Relaxed point defects in SrO (Fm-3m)

Each is one defect in a periodic cell, named by the atoms that it adds and removes. Nearby atoms may have rearranged, and its site needn't be the most stable one. Unless it was free, the lattice is the bulk crystal's, which may come from another functional.

Lu in place of one Sr atom (LuO64Sr63, charge +1), relaxed in r2SCAN:
128
Lattice="-10.3197 0 10.3197 0 10.3197 10.3197 -10.3197 10.3197 0" pbc="T T T"
Sr -2.569 2.57 0.001
Sr -5.16 5.16 0.004
Sr -7.751 7.751 -0.001
O -10.319 10.319 2.321
Sr -2.569 0.002 2.57
Sr -5.161 2.581 2.579
O -2.577 2.578 2.578
Sr -0.001 2.569 2.569
Sr -7.735 5.162 2.58
O -5.158 5.159 2.577
Sr -2.579 5.161 2.58
Sr -10.32 7.749 2.572
O -7.743 7.744 2.575
Sr -5.16 7.736 2.581
Sr -7.75 10.321 2.57
O -10.318 7.757 5.148
O -12.882 10.32 5.146
O -7.758 10.32 5.147
O -10.317 12.882 5.145
Sr -5.161 0.001 5.16
Sr -7.735 2.582 5.161
O -5.157 2.575 5.158
Sr -2.579 2.582 5.161
O -7.749 5.16 5.158
Sr -5.163 5.161 5.163
O -2.577 5.16 5.158
Sr -0.004 5.16 5.16
Sr -7.735 7.738 5.158
O -5.158 7.746 5.159
Sr -2.579 7.738 5.159
Sr -10.32 10.319 5.174
Sr -5.16 10.321 5.159
Sr -10.321 2.572 7.75
O -7.744 2.575 7.744
Sr -5.161 2.583 7.735
Sr -7.735 5.158 7.736
O -5.158 5.161 7.748
Sr -2.579 5.158 7.736
Sr -15.479 7.74 7.738
O -12.896 7.741 7.741
Sr -10.319 7.74 7.74
O -7.742 7.741 7.741
Sr -5.16 7.739 7.737
O -2.576 7.741 7.742
Sr -12.906 10.318 7.738
O -10.322 10.323 7.719
Sr -7.738 10.318 7.739
O -12.897 12.895 7.744
Sr -10.32 12.907 7.737
O -7.743 12.894 7.744
O -10.318 5.147 7.757
Sr 0 7.752 7.752
Sr -18.07 10.318 7.751
O -15.495 10.321 7.757
O -5.146 10.321 7.757
Sr -2.57 10.318 7.751
O -10.318 15.497 7.757
Lu -10.315 -0.001 10.315
O -10.319 2.325 10.319
Sr -7.75 2.57 10.321
O -12.882 5.145 10.318
O -7.757 5.146 10.318
Sr -10.32 5.177 10.32
Sr -12.906 7.736 10.318
O -10.323 7.723 10.324
Sr -7.738 7.737 10.318
O -15.496 7.757 10.319
O -5.146 7.757 10.319
Sr -2.57 7.751 10.319
O -18.31 10.32 10.32
Sr -15.457 10.32 10.319
O -12.909 10.321 10.323
Sr -10.313 10.317 10.311
O -7.72 10.321 10.323
Sr -5.175 10.32 10.32
O -2.322 10.32 10.32
O -15.496 12.882 10.317
Sr -12.905 12.906 10.321
O -10.321 12.912 10.321
Sr -7.736 12.905 10.321
O -5.145 12.882 10.317
Sr -15.48 15.479 10.323
O -12.882 15.496 10.318
Sr -10.32 15.46 10.32
O -7.757 15.495 10.318
O -10.32 18.313 10.321
O -10.318 5.144 12.882
O -12.896 7.744 12.895
Sr -10.319 7.734 12.909
O -7.742 7.744 12.895
O -15.496 10.318 12.882
Sr -12.906 10.322 12.908
O -10.322 10.319 12.908
Sr -7.736 10.321 12.907
O -5.145 10.319 12.882
O -18.063 12.898 12.897
Sr -15.481 12.899 12.898
O -12.897 12.898 12.898
Sr -10.321 12.904 12.906
O -7.743 12.898 12.897
Sr -18.055 15.481 12.9
O -15.477 15.478 12.896
Sr -12.899 15.482 12.899
O -10.318 15.495 12.882
Sr -15.479 18.056 12.901
O -12.896 18.064 12.895
O -10.318 7.757 15.498
O -12.883 10.32 15.497
Sr -10.32 10.32 15.456
O -7.757 10.32 15.497
Sr -18.054 12.902 15.481
O -15.477 12.894 15.477
Sr -12.898 12.901 15.481
O -10.317 12.882 15.496
O -18.068 15.48 15.478
Sr -15.483 15.48 15.483
O -12.897 15.479 15.478
Sr -10.323 15.479 15.479
Sr -18.056 18.058 15.478
O -15.478 18.066 15.479
Sr -12.9 18.057 15.478
Sr -15.48 12.904 18.054
O -12.897 12.895 18.064
Sr -18.055 15.477 18.055
O -15.478 15.481 18.068
Sr -12.899 15.477 18.056
O -18.062 18.061 18.061
O -10.319 10.321 18.31

Lu in place of one Sr atom (LuO27Sr26, charge +1), relaxed in HSE06:
54
Lattice="-7.7398 0 7.7398 0 7.7398 7.7398 -7.7398 7.7398 0" pbc="T T T"
O -7.737 7.737 2.337
Sr -5.153 2.583 2.581
O -2.572 2.575 2.569
O -5.163 5.166 2.569
Sr -2.581 5.156 2.58
Sr -5.164 0.001 5.162
O -5.164 2.574 5.162
Sr -2.582 2.584 5.151
O -7.738 5.173 5.168
Sr -5.153 5.155 5.151
O -2.572 5.166 5.162
O -10.305 7.739 5.167
Sr -7.739 7.74 5.166
O -5.171 7.74 5.168
O -7.737 10.306 5.166
Lu -7.741 0.005 7.737
O -7.735 2.343 7.734
Sr -5.163 2.571 7.735
O -10.305 5.17 7.734
Sr -7.737 5.178 7.736
O -5.171 5.172 7.735
Sr -2.57 5.166 7.736
O -13.14 7.74 7.735
Sr -10.304 7.74 7.735
O -7.738 7.743 7.734
Sr -5.173 7.738 7.736
O -2.339 7.736 7.734
O -10.304 10.305 7.735
Sr -7.739 10.309 7.734
O -5.169 10.306 7.735
O -7.739 13.143 7.736
Sr -7.738 2.569 10.307
O -7.736 5.169 10.303
Sr -12.905 7.741 10.307
O -10.305 7.74 10.302
Sr -7.738 7.737 10.303
O -5.17 7.739 10.303
Sr -2.57 7.741 10.307
O -12.903 10.315 10.309
Sr -10.323 10.325 10.319
O -7.737 10.305 10.302
Sr -12.891 12.895 10.318
O -10.311 12.906 10.309
Sr -7.738 12.905 10.308
Sr -7.738 5.166 12.903
Sr -10.31 7.741 12.903
Sr -12.892 10.324 12.89
O -10.311 10.314 12.899
Sr -7.739 10.312 12.902
O -12.904 12.906 12.9
Sr -10.322 12.894 12.889
O -7.737 7.739 13.132
Sr -10.308 10.309 15.474
Sr -12.905 12.906 15.474

Lu in place of one Sr atom (LuO27Sr26, atomic moments summing to 0.3 μB), relaxed in HSE06:
54
Lattice="-7.7398 0 7.7398 0 7.7398 7.7398 -7.7398 7.7398 0" pbc="T T T"
O -7.729 7.742 2.337
Sr -5.146 2.58 2.578
O -2.563 2.577 2.569
Sr -7.733 5.167 2.567
O -5.156 5.165 2.569
Sr -10.304 7.738 2.565
Sr -2.575 2.583 5.149
Sr -10.313 5.164 5.148
Sr -5.158 0.005 5.161
Sr -7.727 2.576 5.157
O -5.153 2.581 5.16
O -7.727 5.176 5.164
Sr -5.146 5.162 5.151
O -2.567 5.164 5.161
O -10.299 7.746 5.16
Sr -7.73 7.74 5.165
O -5.16 7.739 5.159
O -7.733 10.305 5.163
O -7.733 2.335 7.732
Sr -10.304 2.574 7.735
Sr -12.897 5.169 7.733
O -10.3 5.17 7.733
Sr -7.732 5.181 7.733
O -5.163 5.174 7.734
Sr -2.563 5.169 7.734
Lu -15.47 7.741 7.733
O -13.13 7.74 7.733
Sr -10.301 7.739 7.733
O -7.731 7.741 7.735
Sr -5.163 7.743 7.732
O -2.326 7.743 7.732
Sr -12.898 10.313 7.734
O -10.296 10.308 7.733
Sr -7.728 10.303 7.732
O -5.159 10.313 7.733
O -7.728 13.146 7.734
Sr -7.728 2.578 10.305
Sr -10.313 5.162 10.318
O -7.725 5.177 10.302
Sr -12.896 7.744 10.304
O -10.299 7.744 10.305
Sr -7.73 7.742 10.305
O -5.16 7.737 10.305
O -12.893 10.319 10.307
Sr -10.315 10.323 10.318
O -7.733 10.306 10.301
Sr -12.885 12.9 10.316
O -10.306 12.903 10.306
Sr -10.303 7.739 12.898
Sr -12.886 10.321 12.889
O -10.303 10.318 12.899
Sr -15.471 12.905 12.899
O -12.895 12.905 12.897
O -7.731 7.742 13.131

In in place of one Sr atom (InO27Sr26, charge +1), relaxed in r2SCAN:
54
Lattice="-7.7398 0 7.7398 0 7.7398 7.7398 -7.7398 7.7398 0" pbc="T T T"
O -7.739 7.74 2.347
Sr -5.152 2.584 2.579
O -2.57 2.573 2.567
Sr -7.737 5.174 2.562
O -5.163 5.166 2.568
Sr -2.58 5.155 2.582
Sr -2.583 2.585 5.148
Sr -5.153 5.154 5.15
O -5.165 2.573 5.162
O -7.736 5.171 5.166
O -2.572 5.167 5.164
O -10.308 7.741 5.166
Sr -7.738 7.74 5.155
O -5.168 7.739 5.168
O -7.739 10.31 5.166
In -7.737 0 7.736
O -7.739 2.34 7.736
Sr -5.173 2.566 7.736
O -10.306 5.172 7.737
Sr -7.737 5.163 7.735
O -5.169 5.171 7.734
Sr -2.565 5.175 7.738
O -13.139 7.739 7.736
Sr -10.312 7.742 7.734
O -7.737 7.738 7.734
Sr -5.163 7.738 7.738
O -2.335 7.741 7.735
O -10.308 10.309 7.732
Sr -7.74 10.314 7.736
O -5.169 10.308 7.735
O -7.737 13.138 7.734
Sr -7.736 2.567 10.302
O -7.736 5.17 10.302
Sr -12.912 7.74 10.303
O -10.308 7.739 10.302
Sr -7.74 7.74 10.316
O -5.169 7.739 10.305
Sr -2.566 7.738 10.301
O -12.902 10.313 10.308
Sr -10.321 10.323 10.316
O -7.736 10.309 10.304
Sr -12.892 12.895 10.317
O -10.31 12.904 10.311
Sr -7.737 5.174 12.907
Sr -10.303 7.74 12.907
Sr -5.171 7.738 12.91
Sr -12.895 10.323 12.891
O -10.312 10.313 12.898
Sr -7.739 10.306 12.91
O -12.903 12.905 12.9
Sr -10.321 12.897 12.894
O -7.737 7.74 13.119
Sr -10.304 10.307 15.473
Sr -12.911 12.913 15.472

In in place of one Sr atom (InO27Sr26, charge -1), relaxed in r2SCAN:
54
Lattice="-7.7398 0 7.7398 0 7.7398 7.7398 -7.7398 7.7398 0" pbc="T T T"
O -2.579 2.582 2.576
O -5.157 5.159 2.575
O -7.738 7.742 2.743
O -7.737 5.152 5.149
O -10.324 7.739 5.149
O -5.151 7.739 5.148
O -7.737 10.324 5.148
O -5.156 2.582 5.152
Sr -10.314 5.163 5.157
Sr -5.16 5.163 5.158
O -2.579 5.159 5.152
Sr -7.738 7.738 5.178
Sr -10.314 10.317 5.159
Sr -5.161 10.317 5.158
In -7.742 0.01 7.744
Sr -5.176 2.559 7.735
O -7.735 2.743 7.737
O -10.322 5.154 7.734
Sr -7.737 5.18 7.734
O -5.149 5.151 7.734
Sr -2.555 5.18 7.735
O -12.725 7.744 7.736
Sr -10.295 7.739 7.735
O -7.737 7.736 7.733
Sr -5.18 7.739 7.734
O -2.746 7.738 7.737
O -10.325 10.326 7.735
Sr -7.737 10.294 7.734
O -5.152 10.323 7.735
O -7.741 12.721 7.736
Sr -7.737 2.561 10.296
Sr -10.315 5.164 10.312
O -7.737 5.153 10.32
Sr -5.161 5.163 10.312
Sr -12.917 7.741 10.292
O -10.324 7.74 10.321
Sr -7.737 7.74 10.29
O -5.15 7.739 10.32
Sr -2.558 7.74 10.296
O -12.896 10.322 10.318
Sr -10.315 10.316 10.312
O -7.738 10.326 10.32
Sr -5.162 10.316 10.312
O -10.319 12.898 10.317
Sr -7.739 12.921 10.292
O -7.738 7.74 12.717
Sr -7.738 5.184 12.92
Sr -10.294 7.74 12.917
Sr -5.182 7.742 12.918
O -10.318 10.321 12.895
Sr -7.736 10.296 12.915
O -12.897 12.899 12.895
Sr -10.298 10.299 15.475
Sr -12.923 12.924 15.475

In in place of one Sr atom (InO64Sr63, atomic moments summing to 0.8 μB), relaxed in r2SCAN:
128
Lattice="-10.3197 0 10.3197 0 10.3197 10.3197 -10.3197 10.3197 0" pbc="T T T"
Sr -5.156 2.578 2.579
O -2.578 2.572 2.577
Sr -7.737 5.159 2.582
O -5.159 5.159 2.579
Sr -10.322 7.744 2.583
O -7.745 7.737 2.578
Sr -5.162 7.739 2.58
O -10.322 10.303 2.551
Sr -7.751 10.314 2.563
Sr -7.742 2.576 5.165
O -5.16 2.578 5.16
Sr -2.579 2.578 5.155
Sr -10.321 5.158 5.167
O -7.741 5.158 5.16
Sr -5.161 5.156 5.161
O -2.58 5.159 5.159
O -10.32 7.748 5.154
Sr -7.739 7.738 5.159
O -5.16 7.739 5.16
Sr -2.579 7.74 5.162
O -12.895 10.318 5.155
Sr -10.32 10.325 5.162
O -7.746 10.318 5.155
Sr -5.159 10.32 5.16
O -10.32 12.898 5.153
O -7.745 2.573 7.744
Sr -5.167 2.577 7.742
Sr -12.896 5.155 7.743
O -10.32 5.166 7.735
Sr -7.743 5.156 7.744
O -5.16 5.158 7.74
Sr -2.581 5.161 7.738
O -12.901 7.741 7.739
Sr -10.321 7.744 7.734
O -7.74 7.742 7.739
Sr -5.159 7.739 7.74
O -2.578 7.738 7.745
O -15.481 10.318 7.741
Sr -12.901 10.321 7.736
O -10.318 10.326 7.73
Sr -7.736 10.322 7.736
O -5.156 10.318 7.743
O -12.899 12.899 7.74
Sr -10.32 12.905 7.735
O -7.741 12.9 7.74
Sr -5.155 12.897 7.742
O -10.319 15.487 7.747
Sr -10.321 2.558 7.776
Sr -2.559 10.315 7.754
Sr -12.865 2.566 10.321
Sr -7.775 2.562 10.321
O -10.321 2.694 10.324
Sr -15.474 5.16 10.319
O -12.905 5.167 10.32
Sr -10.321 5.191 10.318
O -7.737 5.167 10.32
Sr -5.168 5.159 10.32
O -15.482 7.745 10.32
Sr -12.901 7.744 10.32
Sr -7.734 7.744 10.32
O -5.155 7.747 10.32
Sr -2.582 7.748 10.321
Sr -18.057 7.752 10.321
O -10.318 7.764 10.317
O -18.048 10.304 10.324
Sr -15.472 10.325 10.318
O -12.901 10.327 10.318
Sr -10.32 10.328 10.316
O -7.736 10.326 10.318
Sr -5.167 10.325 10.318
O -2.572 10.304 10.325
O -15.483 12.901 10.321
Sr -12.901 12.906 10.319
O -10.318 12.92 10.318
Sr -7.735 12.905 10.319
O -5.154 12.899 10.321
O -12.892 15.487 10.32
Sr -10.321 15.476 10.318
O -7.749 15.487 10.32
O -10.321 18.144 10.325
In -10.332 20.537 10.35
Sr -10.321 2.569 12.865
Sr -12.896 5.156 12.896
O -10.319 5.167 12.903
Sr -7.743 5.156 12.896
O -12.902 7.74 12.901
Sr -10.321 7.744 12.901
O -7.74 7.74 12.9
Sr -5.161 7.739 12.9
O -15.481 10.318 12.896
Sr -12.901 10.32 12.901
O -10.318 10.327 12.894
Sr -7.736 10.321 12.9
O -5.156 10.318 12.895
O -18.065 12.892 12.897
Sr -15.486 12.898 12.899
O -12.9 12.899 12.899
Sr -10.321 12.906 12.901
O -7.741 12.899 12.898
O -15.48 15.479 12.899
Sr -12.901 15.478 12.901
O -10.319 15.487 12.89
O -12.898 18.056 12.898
Sr -12.889 20.634 12.887
Sr -10.32 5.161 15.473
O -10.32 7.744 15.48
O -12.899 10.318 15.48
Sr -10.32 10.325 15.467
O -7.741 10.318 15.48
Sr -5.162 10.319 15.48
Sr -18.061 12.898 15.474
O -15.48 12.897 15.48
Sr -12.898 12.897 15.485
O -10.32 12.902 15.482
O -18.061 15.478 15.479
Sr -15.481 15.476 15.481
O -12.9 15.478 15.48
Sr -18.06 18.059 15.482
O -15.48 18.058 15.479
Sr -12.9 18.058 15.479
O -10.321 10.305 18.025
Sr -10.321 7.756 18.058
Sr -7.761 10.315 18.078
O -12.898 12.892 18.064
Sr -18.058 15.481 18.058
O -15.479 15.478 18.06
O -18.065 18.057 18.064
Sr -15.483 18.058 18.06

In in place of one Sr atom (InO27Sr26, charge +1), relaxed in HSE06:
54
Lattice="-7.7398 0 7.7398 0 7.7398 7.7398 -7.7398 7.7398 0" pbc="T T T"
O -7.737 7.74 2.339
Sr -2.562 0 2.561
Sr -5.153 2.583 2.58
O -2.57 2.572 2.567
Sr -7.738 5.176 2.561
O -5.165 5.166 2.568
Sr -2.582 5.155 2.578
Sr -2.582 2.585 5.15
O -5.165 2.573 5.163
O -7.736 5.173 5.17
Sr -5.152 5.155 5.151
O -2.57 5.167 5.162
O -10.307 7.74 5.169
Sr -7.739 7.74 5.166
O -5.172 7.739 5.168
O -7.738 10.307 5.168
O -7.738 2.332 7.734
Sr -5.174 2.564 7.735
O -10.304 5.173 7.734
Sr -7.737 5.175 7.736
O -5.171 5.173 7.736
Sr -2.562 5.176 7.734
O -13.146 7.74 7.734
Sr -10.3 7.741 7.736
O -7.737 7.739 7.734
Sr -5.174 7.739 7.735
O -2.328 7.74 7.736
O -10.306 10.307 7.734
Sr -7.74 10.303 7.735
O -5.171 10.307 7.735
O -7.738 13.146 7.736
Sr -7.738 2.564 10.299
O -7.737 5.172 10.302
Sr -12.913 7.739 10.299
O -10.305 7.739 10.302
Sr -7.737 7.74 10.303
O -5.169 7.738 10.301
O -12.904 10.312 10.307
Sr -10.322 10.324 10.319
O -7.737 10.307 10.301
Sr -12.893 12.894 10.32
O -10.311 12.906 10.306
Sr -7.736 5.176 12.911
Sr -10.303 7.741 12.911
Sr -5.175 7.739 12.909
Sr -12.893 10.324 12.891
O -10.31 10.313 12.902
Sr -7.738 10.303 12.91
O -12.904 12.907 12.903
Sr -10.321 12.896 12.89
O -7.739 7.74 13.129
In -7.737 7.739 15.475
Sr -10.302 10.303 15.474
Sr -12.914 12.916 15.475

In in place of one Sr atom (InO27Sr26, atomic moments summing to 0.9 μB), loosely relaxed in HSE06:
54
Lattice="-7.7398 0 7.7398 0 7.7398 7.7398 -7.7398 7.7398 0" pbc="T T T"
O -7.738 7.729 2.548
Sr -2.572 0.003 2.568
Sr -5.157 2.585 2.576
O -2.573 2.584 2.57
Sr -7.734 5.162 2.586
O -5.157 5.165 2.573
Sr -7.734 2.568 5.186
O -5.158 2.582 5.158
Sr -2.579 2.583 5.153
Sr -10.314 5.167 5.159
O -7.736 5.18 5.151
Sr -5.157 5.166 5.156
O -2.575 5.163 5.154
O -10.313 7.746 5.155
O -5.161 7.746 5.156
Sr -7.738 7.753 5.153
O -7.736 10.331 5.157
Sr -10.286 2.576 7.733
Sr -5.191 2.571 7.734
O -7.74 2.689 7.737
Sr -12.888 5.171 7.734
O -10.318 5.178 7.735
Sr -7.735 5.192 7.732
O -5.154 5.176 7.733
Sr -2.589 5.169 7.734
O -12.894 7.732 7.738
Sr -5.156 7.749 7.732
O -2.558 7.733 7.738
Sr -10.311 7.753 7.732
O -7.733 7.779 7.723
O -10.313 10.33 7.734
Sr -7.738 10.33 7.733
O -5.163 10.326 7.734
O -7.74 12.991 7.739
In -7.744 15.389 7.761
Sr -7.734 2.574 10.283
Sr -10.314 5.171 10.311
O -7.737 5.174 10.315
Sr -5.159 5.168 10.309
Sr -12.903 7.744 10.303
O -10.316 7.748 10.307
O -5.158 7.747 10.308
Sr -7.737 7.751 10.304
O -12.898 10.323 10.311
Sr -10.317 10.323 10.315
O -7.738 10.33 10.306
O -10.315 12.903 10.314
Sr -7.736 5.177 12.886
Sr -10.303 7.74 12.902
O -7.739 7.734 12.867
Sr -5.174 7.743 12.907
Sr -12.893 10.324 12.892
O -10.311 10.321 12.897
O -12.898 12.904 12.894

In in place of one Sr atom (InO27Sr26, charge -1), loosely relaxed in HSE06:
54
Lattice="-7.7398 0 7.7398 0 7.7398 7.7398 -7.7398 7.7398 0" pbc="T T T"
O -2.58 2.584 2.577
O -5.154 5.158 2.575
O -7.741 7.74 2.732
O -10.32 7.739 5.149
O -5.156 2.581 5.151
Sr -10.314 5.164 5.163
O -7.738 5.157 5.15
Sr -5.163 5.164 5.158
O -2.58 5.157 5.154
Sr -7.736 7.74 5.164
O -5.152 7.739 5.153
Sr -10.313 10.315 5.16
O -7.738 10.323 5.153
Sr -5.164 10.314 5.16
In -7.741 0.011 7.743
Sr -5.172 2.565 7.735
O -7.736 2.734 7.738
O -10.319 5.156 7.737
Sr -7.739 5.169 7.733
O -5.153 5.155 7.734
O -12.734 7.744 7.737
Sr -10.304 7.737 7.733
O -7.734 7.736 7.732
Sr -5.166 7.74 7.736
O -2.734 7.739 7.735
O -10.323 10.323 7.735
Sr -7.737 10.307 7.736
O -5.155 10.32 7.734
O -7.74 12.732 7.734
Sr -10.3 12.915 7.737
Sr -7.737 2.564 10.302
Sr -10.312 5.166 10.312
O -7.737 5.154 10.315
Sr -5.163 5.167 10.311
Sr -12.916 7.741 10.3
O -10.324 7.74 10.317
Sr -7.74 7.736 10.301
O -5.155 7.741 10.319
Sr -2.565 7.741 10.298
O -12.893 10.323 10.319
Sr -10.31 10.315 10.31
O -7.736 10.321 10.319
Sr -5.162 10.316 10.309
O -10.32 12.898 10.321
Sr -7.737 12.913 10.295
O -7.736 7.743 12.727
Sr -7.738 5.181 12.911
Sr -10.298 7.739 12.91
Sr -5.175 7.738 12.913
O -10.321 10.321 12.893
Sr -7.739 10.304 12.911
O -12.896 12.896 12.893
Sr -10.304 10.304 15.475
Sr -12.917 12.917 15.474

Bi in place of one Sr atom (BiO27Sr26, charge +3), relaxed in r2SCAN:
54
Lattice="-7.7398 0 7.7398 0 7.7398 7.7398 -7.7398 7.7398 0" pbc="T T T"
O -7.738 7.738 2.196
Sr -5.148 2.592 2.584
O -2.559 2.56 2.558
Sr -2.588 5.148 2.582
O -5.176 5.18 2.559
Sr -2.592 2.594 5.146
Sr -5.145 5.144 5.146
O -5.181 2.557 5.174
O -7.737 5.173 5.168
O -2.557 5.182 5.172
O -10.304 7.743 5.167
Sr -7.735 7.742 5.19
O -5.168 7.735 5.164
O -7.741 10.31 5.166
Bi -7.739 0.002 7.737
O -7.737 2.199 7.733
Sr -10.335 2.599 7.737
Sr -5.133 2.604 7.734
Sr -12.876 5.141 7.739
Sr -2.602 5.134 7.732
O -10.307 5.17 7.733
Sr -7.737 5.194 7.736
O -5.172 5.175 7.737
O -13.281 7.74 7.734
Sr -10.284 7.74 7.735
O -7.74 7.739 7.737
Sr -5.195 7.74 7.732
O -2.197 7.738 7.735
O -10.302 10.304 7.735
Sr -7.737 10.283 7.734
O -5.167 10.311 7.733
O -7.737 13.284 7.735
Sr -7.738 2.602 10.334
O -7.737 5.172 10.304
Sr -12.875 7.739 10.334
O -10.305 7.738 10.302
Sr -7.739 7.74 10.284
O -5.17 7.74 10.302
Sr -2.6 7.74 10.337
O -12.916 10.299 10.295
Sr -10.327 10.328 10.327
O -7.737 10.306 10.301
Sr -12.887 12.889 10.329
O -10.297 12.918 10.293
Sr -7.735 12.875 10.337
Sr -7.736 5.139 12.872
Sr -10.338 7.744 12.872
Sr -12.89 10.325 12.884
O -10.301 10.304 12.915
Sr -7.741 10.342 12.872
O -12.917 12.915 12.918
Sr -10.327 12.893 12.883
Sr -12.873 15.475 12.873
O -7.736 7.74 13.278

Bi in place of one Sr atom (BiO64Sr63, charge +1), relaxed in r2SCAN:
128
Lattice="-10.3197 0 10.3197 0 10.3197 10.3197 -10.3197 10.3197 0" pbc="T T T"
Bi -0.002 0.002 0.004
Sr -2.588 2.587 -0.001
Sr -7.732 7.731 -0.001
O -10.321 10.32 2.462
Sr -2.589 0 2.587
Sr -5.161 2.581 2.582
O -2.573 2.573 2.572
Sr -0.001 2.588 2.587
Sr -7.737 5.159 2.582
O -5.159 5.159 2.575
Sr -2.582 5.16 2.582
O -7.747 7.747 2.572
Sr -5.16 7.737 2.582
Sr -7.737 2.581 5.159
O -5.16 2.576 5.16
Sr -2.582 2.581 5.159
O -7.744 5.159 5.16
Sr -5.16 5.159 5.159
O -2.576 5.159 5.16
Sr 0 5.16 5.159
O -10.319 7.749 5.15
Sr -7.737 7.737 5.159
O -5.16 7.743 5.16
Sr -2.582 7.737 5.158
O -12.89 10.319 5.15
Sr -10.32 10.319 5.18
O -7.75 10.319 5.15
Sr -5.16 10.319 5.159
O -10.319 12.889 5.15
Sr -7.733 0 7.732
O -7.747 2.573 7.746
Sr -5.16 2.581 7.737
O -10.319 5.15 7.748
Sr -7.737 5.159 7.737
O -5.16 5.159 7.742
Sr -2.582 5.159 7.737
O -12.899 7.74 7.74
Sr -10.32 7.736 7.736
O -7.741 7.74 7.74
Sr -5.16 7.736 7.737
O -2.573 7.747 7.745
Sr 0 7.732 7.732
O -15.488 10.319 7.748
Sr -12.902 10.319 7.737
O -10.319 10.319 7.732
Sr -7.737 10.319 7.736
O -5.15 10.319 7.748
Sr -2.586 10.319 7.732
O -12.899 12.898 7.74
Sr -10.32 12.901 7.737
O -7.741 12.898 7.74
O -10.32 15.487 7.747
O -10.32 2.465 10.32
Sr -7.731 2.586 10.318
O -7.75 5.15 10.32
O -12.89 5.15 10.32
Sr -10.32 5.18 10.318
Sr -5.16 5.159 10.318
O -15.487 7.749 10.32
Sr -12.902 7.736 10.319
O -10.319 7.732 10.319
Sr -7.737 7.736 10.319
O -5.151 7.749 10.32
Sr -2.586 7.731 10.319
O -18.166 10.319 10.319
Sr -15.461 10.319 10.319
O -12.907 10.318 10.319
Sr -10.32 10.319 10.319
O -7.733 10.318 10.32
Sr -5.18 10.319 10.318
O -2.468 10.32 10.321
O -15.488 12.889 10.32
Sr -12.902 12.901 10.319
O -10.319 12.905 10.319
Sr -7.737 12.901 10.319
O -5.151 12.889 10.319
O -12.891 15.487 10.32
Sr -10.32 15.46 10.318
O -7.749 15.487 10.319
Sr -5.16 15.479 10.318
O -10.319 18.163 10.319
O -10.319 5.15 12.888
O -12.899 7.74 12.897
Sr -10.32 7.736 12.901
O -7.741 7.74 12.898
Sr -18.051 10.319 12.906
O -15.488 10.319 12.889
Sr -12.901 10.319 12.902
O -10.319 10.318 12.905
Sr -7.737 10.319 12.902
O -5.151 10.319 12.889
O -18.067 12.892 12.891
Sr -15.48 12.901 12.901
O -12.899 12.898 12.898
Sr -10.32 12.901 12.902
O -7.741 12.898 12.898
Sr -18.057 15.48 12.902
O -15.479 15.479 12.894
Sr -12.901 15.478 12.901
O -10.319 15.487 12.889
Sr -15.48 18.056 12.902
O -12.893 18.066 12.892
Sr -10.32 18.05 12.905
O -10.319 7.748 15.487
O -12.89 10.319 15.488
Sr -10.32 10.319 15.461
O -7.749 10.319 15.488
Sr -5.161 10.319 15.479
Sr -18.057 12.902 15.479
O -15.479 12.895 15.479
Sr -12.901 12.901 15.478
O -10.319 12.889 15.488
O -18.063 15.479 15.479
Sr -15.48 15.479 15.478
O -12.896 15.478 15.479
Sr -10.32 15.478 15.478
Sr -18.057 18.057 15.478
O -15.479 18.062 15.479
Sr -12.902 18.056 15.479
Sr -15.48 12.901 18.057
O -12.893 12.892 18.065
Sr -10.32 12.905 18.051
Sr -18.057 15.479 18.057
O -15.479 15.479 18.061
Sr -12.902 15.479 18.057
O -18.067 18.066 18.065
Sr -15.48 18.056 18.057
O -10.319 10.319 18.161
